Relaxed structures from a DFT study of an O vacancy holding one H in amorphous In-Ga-Zn oxide (In:Ga:Zn = 1:2:1)

They can include metastable forms and reference structures, such as a clean host or a free molecule. Learned potentials proposed many of the starting structures, and made any amorphous part.

A periodic cell (Ga36HIn18O98Zn18, charge -1), relaxed in r2SCAN:
171
Lattice="12.9293 0 0 0 12.9293 0 0 0 12.9293" pbc="T T T"
O 11.391 6.027 0.064
O 6.201 11.25 0.091
O 7.341 6.561 0.218
Ga 11.756 0.934 0.293
In 5.672 5.398 0.443
Ga 4.831 12.491 0.443
Zn 12.571 7.54 0.469
O 11.281 2.733 0.564
In 9.325 5.976 0.56
Ga 7.934 11.957 0.633
O 4.446 7.467 0.664
In 5.232 9.435 0.749
Ga 2.411 10.978 0.653
In 9.224 2.28 0.817
O 1.001 3.951 0.808
O 0.587 0.603 0.876
O 11.514 9.13 1.006
O 3.723 4.748 1.089
O 10.261 0.403 1.284
O 9.301 7.948 1.384
O 5.227 1.008 1.494
In 2.72 6.683 1.55
O 1.104 7.869 1.586
O 4.056 11.077 1.618
O 1.234 11.03 2.021
O 7.719 2.414 2.288
O 9.219 4.947 2.424
O 7.604 12.355 2.434
O 6.115 4.949 2.463
Ga 0.93 3.412 2.638
Zn 7.81 8.184 2.581
Ga 10.546 8.826 2.609
O 6.09 8.935 2.551
Ga 0.648 12.915 2.607
Zn 0.612 9.338 2.736
Ga 6.451 1.079 2.928
Ga 7.654 4.112 2.994
Zn 10.244 0.292 3.142
O 0.035 1.9 3.199
O 2.628 2.883 3.22
In 4.238 4.275 3.201
O 9.011 9.725 3.166
O 12.047 12.431 3.446
O 3.332 6.186 3.549
O 11.09 7.156 3.472
Zn 3.524 11.519 3.463
O 0.42 4.886 3.622
O 5.097 2.449 3.769
O 11.84 9.547 3.835
Ga 8.198 11.192 3.808
O 2.087 12.904 3.821
Ga 9.748 5.966 3.873
O 4.669 -0.001 4.136
Ga 3.4 1.421 4.127
O 8.317 7.069 4.142
Ga 5.585 9.386 4.258
O 1.024 8.142 4.428
O 3.806 9.837 4.39
O 10.194 1.772 4.501
O 7.103 1.044 4.735
O 6.653 10.793 4.733
O 9.583 12.065 4.666
Ga 11.998 1.718 4.761
O 7.706 4.106 4.822
In 1.657 6.058 4.924
Ga 12.09 7.894 4.888
In 11.686 11.236 5.049
Zn 12.043 4.691 5.118
Zn 4.639 6.617 5.126
O 10.178 4.976 5.337
O 5.982 7.909 5.292
In 6.101 2.955 5.517
O 4.864 4.706 5.471
In 2.344 9.189 5.694
Ga 7.732 7.461 5.801
In 5.924 12.484 5.808
Zn 1.391 12.668 5.753
In 8.871 0.886 5.888
O 12.576 3.046 5.885
O 0.843 10.74 5.876
O 12.436 0.388 6.032
O 2.55 1.482 6
O 12.705 6.367 5.95
O 2.137 4.43 6.201
O 3.054 7.198 6.227
Ga 8.726 4.378 6.403
O 11.048 8.303 6.393
Ga 1.32 2.883 6.583
O 5.112 1.635 6.933
O 8.108 8.916 6.871
O 7.733 12.366 6.896
O 8.021 6.056 7.01
O 4.304 11.916 6.983
O 7.581 2.796 7.085
Zn 3.739 4.889 7.054
O 11.2 11.287 7.059
Ga 3.572 0.611 7.455
Ga 11.437 0.121 7.621
In 10.045 9.616 7.64
O 9.998 1.256 7.696
O 2.468 9.415 7.81
O 1.762 12.523 7.828
In 12.213 7.16 7.853
O 4.933 8.458 8.008
O 9.572 4.298 8.126
In 0.711 10.661 8.066
Ga 3.221 7.562 8.217
Ga 6.737 8.757 8.174
Zn 4.337 10.377 8.158
Ga 6.31 2.162 8.33
O 1.014 2.542 8.35
O 3.978 5.855 8.609
O 1.226 6.865 8.557
Ga 7.598 11.832 8.645
O 12.105 9.224 8.664
O 6.35 10.468 8.742
Ga 8.809 6.068 8.758
Ga 9.787 2.667 8.963
O 9.212 10.85 9.008
O 6.541 0.514 9.062
Ga 1.233 0.858 9.103
O 10.591 6.673 9.187
O 12.395 12.854 9.177
O 3.242 1.115 9.283
O 5.266 3.299 9.345
O 7.806 7.753 9.291
Zn 5.453 5.19 9.648
O 11.295 2.431 9.974
Zn 0.187 3.387 9.973
O 8.251 2.479 10.11
O 7.63 5.342 10.102
O 4.022 10.922 10.119
Zn 3.5 2.919 10.166
O 3.038 8.021 10.259
O 0.997 10.415 10.271
In 1.348 6.226 10.492
Ga 12.383 9.394 10.498
Zn 3.885 12.777 10.612
O 2.06 4.174 10.659
Ga 2.675 9.803 10.72
O 7.599 11.711 10.668
Ga 11.839 0.833 10.83
O 0.836 1.426 10.841
O 12.428 5.048 10.818
Zn 6.012 10.532 10.793
H 10.08 12.7 10.79
Ga 9.47 11.225 10.877
In 7.191 0.81 10.999
Ga 11.171 6.523 11.032
Ga 7.781 3.894 11.246
In 7.267 7.314 11.235
O 5.27 6.13 11.309
O 12.676 7.729 11.255
O 10.851 9.967 11.259
O 5.726 8.807 11.64
O 5.247 0.599 11.737
Ga 4.028 7.422 11.731
O 9.585 7.463 11.698
O 3.29 2.561 12.252
O 6.266 3.619 12.28
O 2.424 6.236 12.299
Zn 1.884 1.192 12.498
O 9.042 4.069 12.546
O 2.914 9.569 12.53
Ga 2.477 4.242 12.602
O 3.01 12.455 12.563
O 8.943 10.628 12.738
O 8.036 0.747 12.833
Zn 12.176 4.25 12.814
Ga 10.015 9.063 12.783
Zn 5.107 2.26 12.922

A periodic cell (Ga36HIn18O98Zn18, charge -1), relaxed in HSE06:
171
Lattice="12.9293 0 0 0 12.9293 0 0 0 12.9293" pbc="T T T"
O 11.383 6.029 0.061
O 6.199 11.246 0.088
O 7.345 6.538 0.204
Ga 11.755 0.927 0.281
In 5.678 5.386 0.437
Ga 4.844 12.494 0.445
O 11.273 2.723 0.544
Zn 12.57 7.545 0.461
In 9.325 5.981 0.564
Ga 7.933 11.958 0.615
O 4.437 7.474 0.66
In 5.228 9.435 0.746
Ga 2.425 10.991 0.662
In 9.229 2.27 0.802
O 1.006 3.963 0.828
O 0.578 0.593 0.878
O 11.504 9.122 1.015
O 3.727 4.76 1.083
O 10.266 0.407 1.276
O 9.294 7.947 1.38
O 5.249 1.006 1.492
In 2.728 6.683 1.544
O 1.105 7.844 1.59
O 4.068 11.082 1.62
O 1.245 11.03 2.024
O 7.746 2.416 2.287
O 6.11 4.924 2.447
O 9.207 4.973 2.43
O 7.601 12.353 2.414
O 6.082 8.939 2.544
Zn 7.806 8.181 2.591
Ga 10.535 8.819 2.614
Ga 0.65 12.919 2.611
Ga 0.934 3.42 2.661
Zn 0.6 9.329 2.719
Ga 6.476 1.092 2.917
Ga 7.657 4.112 2.99
Zn 10.257 0.288 3.132
O 0.042 1.903 3.204
O 2.635 2.889 3.235
In 4.241 4.27 3.198
O 9.004 9.721 3.157
O 3.313 6.169 3.539
O 11.075 7.165 3.494
Zn 3.524 11.524 3.466
O 12.061 12.439 3.467
O 0.413 4.881 3.648
O 5.101 2.447 3.768
O 11.834 9.548 3.837
Ga 8.184 11.188 3.782
O 2.081 12.907 3.827
Ga 9.738 5.97 3.886
Ga 3.397 1.423 4.142
O 4.65 0.004 4.162
O 8.315 7.077 4.158
Ga 5.576 9.387 4.251
O 1.015 8.141 4.439
O 3.799 9.839 4.402
O 10.206 1.746 4.513
O 9.568 12.055 4.63
O 7.105 1.04 4.732
O 6.642 10.798 4.713
Ga 12.007 1.705 4.763
O 7.698 4.104 4.815
In 1.645 6.058 4.927
Ga 12.086 7.899 4.898
In 11.684 11.231 5.044
Zn 4.626 6.614 5.108
Zn 12.036 4.693 5.162
O 10.163 4.968 5.337
O 5.974 7.906 5.271
In 6.101 2.955 5.508
O 4.86 4.702 5.457
In 2.338 9.178 5.688
Ga 7.714 7.461 5.808
In 5.925 12.482 5.798
Zn 1.385 12.659 5.762
In 8.881 0.84 5.867
O 12.583 3.034 5.882
O 0.828 10.723 5.909
O 12.443 0.385 6.042
O 2.547 1.483 6.008
O 12.7 6.38 5.969
O 2.122 4.438 6.208
O 3.048 7.196 6.22
Ga 8.706 4.382 6.407
O 11.061 8.319 6.411
Ga 1.321 2.885 6.583
O 5.103 1.649 6.928
O 8.104 8.907 6.88
O 7.721 12.362 6.891
Zn 3.734 4.896 7.038
O 8.019 6.062 7.015
O 11.095 11.322 7.003
O 4.329 11.928 7
O 7.544 2.838 7.091
Ga 3.579 0.615 7.453
Ga 11.424 0.118 7.611
In 10.035 9.634 7.62
O 9.985 1.257 7.677
O 2.495 9.407 7.794
O 1.771 12.514 7.831
In 12.215 7.186 7.865
O 4.952 8.461 7.999
O 9.559 4.295 8.125
In 0.771 10.643 8.085
Ga 3.246 7.569 8.216
Ga 6.75 8.758 8.192
Zn 4.359 10.38 8.167
Ga 6.29 2.172 8.322
O 1.025 2.543 8.347
O 3.987 5.863 8.592
O 1.213 6.889 8.584
Ga 7.598 11.833 8.645
O 12.12 9.266 8.654
Ga 8.811 6.062 8.761
O 6.36 10.464 8.758
Ga 9.78 2.662 8.953
O 9.197 10.824 9.012
O 6.572 0.536 9.055
Ga 1.231 0.858 9.088
O 10.598 6.668 9.185
O 12.392 12.855 9.156
O 3.242 1.105 9.278
O 7.796 7.735 9.304
O 5.253 3.297 9.352
Zn 5.449 5.187 9.648
O 11.298 2.422 9.946
Zn 0.177 3.389 9.963
O 8.274 2.481 10.137
O 7.642 5.338 10.112
O 4.029 10.921 10.129
Zn 3.485 2.909 10.171
O 3.063 8.029 10.265
O 1.017 10.399 10.273
In 1.339 6.217 10.496
Ga 12.385 9.403 10.491
Zn 3.896 12.778 10.614
O 2.053 4.177 10.67
Ga 2.693 9.799 10.737
O 7.606 11.723 10.664
Ga 11.847 0.833 10.81
O 0.843 1.412 10.826
O 12.429 5.055 10.82
Zn 6.027 10.529 10.807
H 10.068 12.701 10.768
Ga 9.476 11.221 10.87
In 7.204 0.814 10.991
Ga 11.173 6.529 11.032
In 7.266 7.304 11.24
O 12.67 7.737 11.249
Ga 7.789 3.896 11.258
O 5.276 6.127 11.313
O 10.863 9.975 11.265
O 5.264 0.598 11.734
Ga 4.03 7.406 11.733
O 9.59 7.469 11.7
O 5.748 8.802 11.657
O 3.279 2.563 12.26
O 6.268 3.619 12.28
O 2.424 6.236 12.289
Zn 1.874 1.182 12.494
O 2.917 9.584 12.543
O 9.031 4.069 12.572
Ga 2.471 4.242 12.609
O 3.024 12.462 12.574
O 8.946 10.63 12.727
O 8.045 0.746 12.82
Zn 12.174 4.256 12.84
Ga 10.015 9.064 12.782
Zn 5.103 2.255 12.91

A periodic cell (Ga36In18O99Zn18), relaxed in r2SCAN:
171
Lattice="12.9293 0 0 0 12.9293 0 0 0 12.9293" pbc="T T T"
O 6.135 11.194 0.016
O 7.393 6.438 0.166
In 5.691 5.335 0.45
Zn 12.582 7.498 0.42
Ga 4.785 12.475 0.387
In 9.09 2.234 0.543
In 9.376 5.982 0.563
Ga 2.453 10.863 0.57
Ga 7.828 11.867 0.611
O 0.959 4 0.729
O 4.489 7.379 0.661
In 5.223 9.367 0.727
O 0.625 0.668 1.014
O 11.535 9.079 0.993
O 3.71 4.683 1.076
Ga 11.941 1.513 1.355
O 9.291 7.958 1.381
O 5.13 0.999 1.456
In 2.737 6.626 1.54
O 1.143 7.833 1.508
O 10.242 0.925 1.611
O 4.042 11.04 1.588
O 1.185 10.858 1.873
O 7.803 2.28 2.373
O 6.128 4.802 2.441
O 9.247 4.928 2.412
O 7.503 12.327 2.404
O 6.107 8.948 2.538
Ga 0.818 12.553 2.513
Ga 0.912 3.624 2.603
Zn 7.827 8.196 2.606
Ga 10.554 8.849 2.594
Zn 0.602 9.194 2.736
O 12.344 2.553 2.822
Ga 6.241 0.99 2.974
Ga 7.703 4.042 2.989
Zn 9.242 0.992 3.243
O 2.499 2.863 3.22
In 4.197 4.249 3.197
O 9.035 9.724 3.229
O 12.204 12.877 3.425
O 3.369 6.179 3.547
O 11.109 7.222 3.477
Zn 3.656 11.477 3.453
O 0.507 5.115 3.561
O 5.007 2.429 3.789
Ga 9.787 5.987 3.844
O 11.845 9.664 3.786
Ga 8.175 11.202 3.774
O 2.149 12.809 3.769
O 4.745 0.004 4.068
Ga 3.35 1.401 4.105
O 8.333 7.052 4.128
Ga 5.599 9.352 4.264
O 1.009 8.193 4.449
O 3.822 9.814 4.393
Ga 11.887 1.638 4.532
O 9.474 12.299 4.46
O 7.092 1.047 4.735
O 10.082 1.97 4.737
O 6.653 10.776 4.725
O 7.708 4.077 4.82
In 11.476 11.452 4.799
Ga 12.081 7.957 4.919
In 1.691 6.117 4.981
Zn 12.108 4.691 5.053
Zn 4.667 6.596 5.135
O 10.239 4.991 5.291
O 6.017 7.883 5.284
In 6.089 2.945 5.521
O 12.775 2.963 5.465
O 4.842 4.678 5.465
In 2.329 9.266 5.721
Ga 7.777 7.472 5.793
In 5.955 12.455 5.822
Zn 1.298 12.668 5.756
O 2.557 1.444 5.913
O 12.708 6.379 5.944
O 0.803 10.759 5.907
O 12.344 0.392 5.964
In 8.816 0.928 6.061
O 3.084 7.253 6.209
O 2.092 4.437 6.267
Ga 8.79 4.375 6.335
O 11.012 8.28 6.401
Ga 1.328 2.82 6.487
O 10.845 11.336 6.74
O 8.127 8.927 6.875
O 7.745 12.301 6.911
O 5.062 1.648 6.952
O 8.053 6.043 6.965
O 4.362 11.909 6.991
O 7.578 2.716 7.086
Zn 3.728 4.846 7.06
Ga 3.541 0.583 7.461
In 10.05 9.662 7.63
Ga 11.371 12.92 7.552
O 9.992 1.186 7.805
In 12.225 7.203 7.839
O 2.509 9.449 7.839
O 1.876 12.573 7.758
O 4.974 8.481 7.995
O 9.568 4.275 8.068
In 0.75 10.734 8.096
O 0.911 2.444 8.247
Ga 3.261 7.579 8.184
Ga 6.773 8.749 8.182
Zn 4.408 10.386 8.168
Ga 6.283 2.123 8.332
O 1.251 6.897 8.517
O 4.025 5.863 8.568
O 12.104 9.288 8.641
Ga 8.828 6.06 8.706
Ga 7.706 11.822 8.691
O 6.458 10.45 8.818
Ga 9.774 2.66 8.941
O 12.513 12.496 8.889
O 9.407 11.019 9.041
O 6.57 0.481 9.06
Ga 1.085 0.771 9.079
O 10.592 6.678 9.149
O 3.151 1.121 9.319
O 7.841 7.724 9.275
O 5.286 3.269 9.386
Zn 5.476 5.178 9.609
Zn 0.187 3.522 9.717
O 11.354 2.59 9.855
O 8.286 2.473 10.141
Zn 3.478 2.901 10.123
O 7.651 5.326 10.066
O 4.088 10.899 10.123
O 3.098 7.965 10.232
O 1.069 10.38 10.304
In 1.387 6.265 10.449
Ga 12.407 9.437 10.481
O 2.014 4.141 10.577
Zn 3.878 12.757 10.553
O 12.453 5.114 10.691
Ga 2.747 9.749 10.666
O 7.739 11.727 10.715
Zn 6.105 10.515 10.826
O 0.612 1.19 10.876
Ga 9.644 11.374 10.941
In 7.217 0.796 10.987
Ga 11.176 6.566 10.973
Ga 11.656 1.267 11.108
O 10.296 0.124 11.226
Ga 7.79 3.908 11.219
In 7.311 7.279 11.221
O 12.683 7.75 11.225
O 5.296 6.042 11.313
O 10.897 10.004 11.292
O 5.781 8.745 11.632
O 5.232 0.567 11.7
Ga 4.077 7.36 11.715
O 9.61 7.478 11.697
O 3.22 2.519 12.208
O 2.461 6.187 12.252
Zn 1.808 1.125 12.445
O 6.375 3.524 12.355
O 9.139 4.043 12.487
Ga 2.461 4.221 12.547
Zn 12.238 4.226 12.548
O 3.034 9.475 12.485
O 2.954 12.404 12.538
O 11.54 2.396 12.679
Zn 5.054 2.236 12.847
Ga 10.032 9.08 12.772
O 9.001 10.659 12.816
O 7.878 0.68 12.898
O 11.414 5.957 12.928

A periodic cell (Ga36HIn18O98Zn18, charge +1), relaxed in r2SCAN:
171
Lattice="12.9293 0 0 0 12.9293 0 0 0 12.9293" pbc="T T T"
O 11.408 5.95 0.02
O 7.393 6.44 0.186
Zn 12.585 7.482 0.436
Ga 4.791 12.48 0.4
In 5.687 5.344 0.47
In 9.058 2.336 0.632
In 9.378 6.038 0.592
Ga 2.475 10.851 0.576
Ga 7.868 11.94 0.604
O 0.903 3.959 0.733
O 4.475 7.376 0.66
In 5.262 9.364 0.702
O 0.588 0.653 1.031
O 11.558 9.089 0.971
O 3.683 4.673 1.082
Ga 11.897 1.478 1.397
O 9.288 8.03 1.378
O 5.126 1.012 1.462
O 1.152 7.829 1.51
In 2.736 6.618 1.572
O 4.083 11.039 1.574
O 10.179 0.945 1.659
O 1.222 10.846 1.892
O 7.762 2.328 2.41
O 9.22 4.961 2.432
O 7.461 12.356 2.387
O 6.088 4.827 2.472
O 6.146 8.985 2.523
Ga 0.807 12.535 2.519
Ga 0.882 3.606 2.61
Zn 7.867 8.252 2.646
Ga 10.586 8.864 2.577
O 12.304 2.552 2.842
Zn 0.655 9.18 2.763
Ga 6.19 1 3.001
Ga 7.669 4.096 3.027
O 2.465 2.841 3.238
In 4.158 4.232 3.206
Zn 9.185 1.061 3.286
O 9.103 9.789 3.27
Zn 3.645 11.467 3.441
O 12.175 12.88 3.408
O 11.124 7.236 3.471
O 0.515 5.104 3.57
O 3.369 6.171 3.568
Ga 8.132 11.231 3.749
O 4.965 2.423 3.816
O 11.885 9.662 3.774
O 2.127 12.79 3.781
Ga 9.796 6.017 3.856
Ga 3.31 1.385 4.133
O 4.715 12.925 4.088
O 8.355 7.096 4.155
Ga 5.609 9.352 4.248
O 3.83 9.788 4.35
Ga 11.862 1.647 4.546
O 1.031 8.169 4.467
O 9.396 12.356 4.462
O 7.046 1.061 4.748
O 6.64 10.788 4.731
In 11.322 11.444 4.669
O 10.062 1.994 4.786
O 7.689 4.088 4.857
Ga 12.098 7.955 4.929
In 1.701 6.088 5.009
Zn 12.106 4.688 5.051
Zn 4.704 6.58 5.136
O 10.24 5.008 5.293
O 6.029 7.895 5.285
In 6.054 2.956 5.543
O 12.753 2.958 5.489
O 4.817 4.672 5.489
In 2.399 9.211 5.719
Ga 7.789 7.509 5.82
In 5.927 12.45 5.847
Zn 1.264 12.616 5.753
O 12.713 6.366 5.944
O 0.912 10.709 5.947
O 12.333 0.378 5.957
O 2.498 1.391 5.953
In 8.738 0.997 6.084
O 3.124 7.211 6.238
O 2.079 4.401 6.303
Ga 8.796 4.41 6.34
O 11.02 8.266 6.412
Ga 1.288 2.798 6.529
O 10.847 11.282 6.643
O 8.155 8.961 6.908
O 7.726 12.325 6.932
O 5.014 1.626 6.956
O 8.068 6.07 6.983
O 4.324 11.884 7.013
O 7.532 2.707 7.115
Zn 3.707 4.853 7.087
Ga 11.27 12.886 7.426
Ga 3.496 0.552 7.472
In 10.08 9.668 7.654
O 9.956 1.168 7.817
In 12.215 7.168 7.84
O 2.602 9.394 7.852
O 1.789 12.547 7.854
O 5.052 8.493 8.039
O 9.563 4.265 8.072
In 0.855 10.607 8.08
Ga 3.336 7.576 8.218
Ga 6.838 8.778 8.242
Zn 4.479 10.387 8.216
Ga 6.221 2.105 8.337
O 0.831 2.412 8.281
O 1.232 6.89 8.533
O 4.043 5.854 8.6
O 12.129 9.285 8.639
Ga 8.832 6.07 8.726
Ga 7.787 11.885 8.722
O 12.41 12.436 8.847
O 6.564 10.482 8.91
Ga 9.754 2.659 8.954
O 9.57 11.18 9.017
O 6.529 0.477 9.082
Ga 1.152 0.805 9.158
O 10.596 6.666 9.167
O 3.144 1.125 9.334
O 7.902 7.738 9.312
O 5.268 3.26 9.421
Zn 5.504 5.173 9.632
H 11.873 12.268 9.645
Zn 0.088 3.433 9.794
O 11.278 2.459 9.937
O 7.638 5.33 10.074
O 4.116 10.904 10.137
O 8.295 2.478 10.18
Zn 3.468 2.917 10.154
O 3.118 7.957 10.241
O 1.094 10.362 10.282
In 1.344 6.199 10.434
Ga 12.44 9.393 10.483
O 1.953 4.092 10.596
Zn 3.867 12.747 10.577
O 12.394 5.065 10.71
Ga 2.787 9.743 10.675
O 7.912 11.871 10.713
O 0.534 1.085 10.892
Zn 6.218 10.562 10.879
In 7.136 0.869 11.006
Ga 11.162 6.553 10.997
Ga 9.803 11.563 10.979
Ga 11.477 1.081 11.195
Ga 7.801 3.928 11.246
In 7.324 7.295 11.248
O 12.685 7.718 11.231
O 5.294 6.048 11.337
O 10.955 10.069 11.27
O 5.198 0.6 11.726
Ga 3.999 7.286 11.741
O 9.629 7.527 11.714
O 5.885 8.797 11.661
O 3.177 2.502 12.226
O 2.422 6.158 12.248
O 6.388 3.513 12.387
Zn 1.758 1.095 12.451
O 9.152 4.098 12.504
O 3.05 9.464 12.489
O 2.949 12.399 12.546
Ga 2.409 4.195 12.57
Zn 12.163 4.174 12.562
O 11.462 2.327 12.701
O 8.013 0.726 12.833
Ga 10.062 9.148 12.751
O 9.131 10.803 12.834
Zn 5.006 2.272 12.88
O 6.186 11.246 12.908

A periodic cell (Ga36HIn18O98Zn18, charge +1), relaxed in HSE06:
171
Lattice="12.9293 0 0 0 12.9293 0 0 0 12.9293" pbc="T T T"
O 11.389 5.95 0.018
O 7.403 6.398 0.165
Zn 12.582 7.485 0.427
Ga 4.803 12.483 0.399
In 5.685 5.342 0.463
In 9.039 2.331 0.649
In 9.377 6.041 0.603
O 4.458 7.384 0.642
Ga 2.492 10.855 0.578
Ga 7.878 11.948 0.596
O 0.897 3.962 0.748
In 5.271 9.363 0.686
O 0.576 0.63 1.034
O 11.548 9.082 0.974
O 3.675 4.692 1.074
Ga 11.902 1.481 1.391
O 9.281 8.027 1.38
O 5.132 1.012 1.458
O 1.149 7.797 1.52
In 2.745 6.621 1.581
O 4.098 11.034 1.568
O 10.182 0.978 1.67
O 1.242 10.84 1.895
O 7.756 2.341 2.416
O 9.195 4.989 2.446
O 7.458 12.365 2.375
O 6.072 4.821 2.461
O 6.139 8.981 2.512
Ga 0.797 12.52 2.523
Ga 0.88 3.609 2.625
Ga 10.581 8.855 2.575
Zn 7.87 8.264 2.658
O 12.325 2.527 2.85
Zn 0.656 9.169 2.758
Ga 6.177 1.006 3.004
Ga 7.655 4.107 3.031
O 2.469 2.847 3.239
In 4.153 4.229 3.2
Zn 9.174 1.07 3.292
O 9.111 9.811 3.254
Zn 3.643 11.468 3.436
O 12.17 12.858 3.416
O 11.115 7.242 3.486
O 0.51 5.096 3.591
O 3.353 6.154 3.565
Ga 8.112 11.235 3.728
O 4.956 2.426 3.819
O 11.879 9.661 3.773
O 2.122 12.792 3.776
Ga 9.785 6.029 3.869
O 4.707 0.002 4.088
Ga 3.3 1.385 4.138
O 8.364 7.124 4.176
Ga 5.601 9.348 4.236
O 3.828 9.792 4.359
O 9.365 12.356 4.449
O 1.03 8.168 4.477
Ga 11.863 1.642 4.553
In 11.262 11.436 4.624
O 7.034 1.062 4.748
O 6.628 10.787 4.712
O 10.062 1.969 4.799
O 7.673 4.088 4.859
Ga 12.101 7.959 4.934
In 1.688 6.085 5.018
Zn 12.097 4.692 5.077
Zn 4.699 6.573 5.126
O 10.222 5.003 5.29
O 6.027 7.892 5.266
In 6.042 2.955 5.54
O 12.741 2.959 5.498
O 4.813 4.667 5.485
In 2.409 9.194 5.723
Ga 7.776 7.518 5.834
In 5.927 12.445 5.833
Zn 1.258 12.595 5.754
O 12.354 0.393 5.954
O 2.492 1.39 5.953
O 12.707 6.376 5.954
O 0.949 10.686 5.978
In 8.719 1.006 6.089
O 3.124 7.202 6.237
O 2.066 4.4 6.306
Ga 8.78 4.42 6.34
O 11.037 8.283 6.422
Ga 1.281 2.795 6.525
O 10.837 11.308 6.603
O 8.173 8.958 6.922
O 7.713 12.336 6.925
O 5 1.641 6.957
O 8.064 6.076 6.988
O 4.347 11.899 7.02
O 7.513 2.705 7.107
Zn 3.694 4.863 7.078
Ga 11.28 12.899 7.399
Ga 3.495 0.553 7.468
In 10.102 9.698 7.63
O 9.954 1.168 7.802
In 12.199 7.175 7.847
O 2.628 9.376 7.851
O 1.797 12.538 7.859
O 5.09 8.513 8.02
O 9.537 4.255 8.071
In 0.888 10.591 8.089
Ga 3.401 7.594 8.22
Zn 4.502 10.401 8.227
Ga 6.204 2.108 8.332
O 0.842 2.408 8.28
Ga 6.868 8.794 8.261
O 4.068 5.869 8.582
O 1.184 6.881 8.557
O 12.135 9.3 8.636
Ga 8.824 6.063 8.732
Ga 7.802 11.896 8.713
O 12.407 12.437 8.82
O 6.589 10.492 8.924
Ga 9.746 2.651 8.951
O 9.574 11.176 9.002
O 6.561 0.496 9.082
Ga 1.153 0.798 9.149
O 10.59 6.647 9.172
O 3.143 1.112 9.332
O 7.888 7.715 9.321
O 5.253 3.262 9.413
Zn 5.507 5.17 9.641
H 11.865 12.263 9.606
Zn 0.072 3.427 9.784
O 11.274 2.442 9.924
O 7.645 5.324 10.09
O 4.121 10.902 10.138
O 8.309 2.485 10.202
Zn 3.456 2.902 10.158
O 3.146 7.961 10.238
O 1.107 10.339 10.274
In 1.31 6.172 10.428
Ga 12.442 9.392 10.475
O 1.94 4.086 10.605
Zn 3.884 12.743 10.579
O 12.377 5.056 10.72
Ga 2.804 9.738 10.675
O 7.948 11.895 10.706
O 0.533 1.055 10.882
Zn 6.287 10.572 10.896
In 7.152 0.875 11.002
Ga 11.152 6.557 11.002
Ga 9.835 11.584 10.973
Ga 11.483 1.071 11.185
O 12.669 7.718 11.231
Ga 7.809 3.931 11.267
O 5.288 6.059 11.342
In 7.336 7.293 11.258
O 10.969 10.08 11.272
O 5.218 0.602 11.721
Ga 3.948 7.236 11.744
O 9.629 7.541 11.72
O 5.988 8.83 11.699
O 3.166 2.501 12.232
O 2.392 6.15 12.233
O 6.374 3.523 12.38
Zn 1.748 1.077 12.451
O 9.145 4.083 12.538
O 3.054 9.472 12.488
Ga 2.393 4.187 12.577
Zn 12.153 4.173 12.571
O 2.964 12.401 12.553
O 11.482 2.31 12.69
Ga 10.064 9.16 12.746
O 8.024 0.731 12.825
O 9.144 10.816 12.829
Zn 5.002 2.267 12.872
O 6.197 11.262 12.915
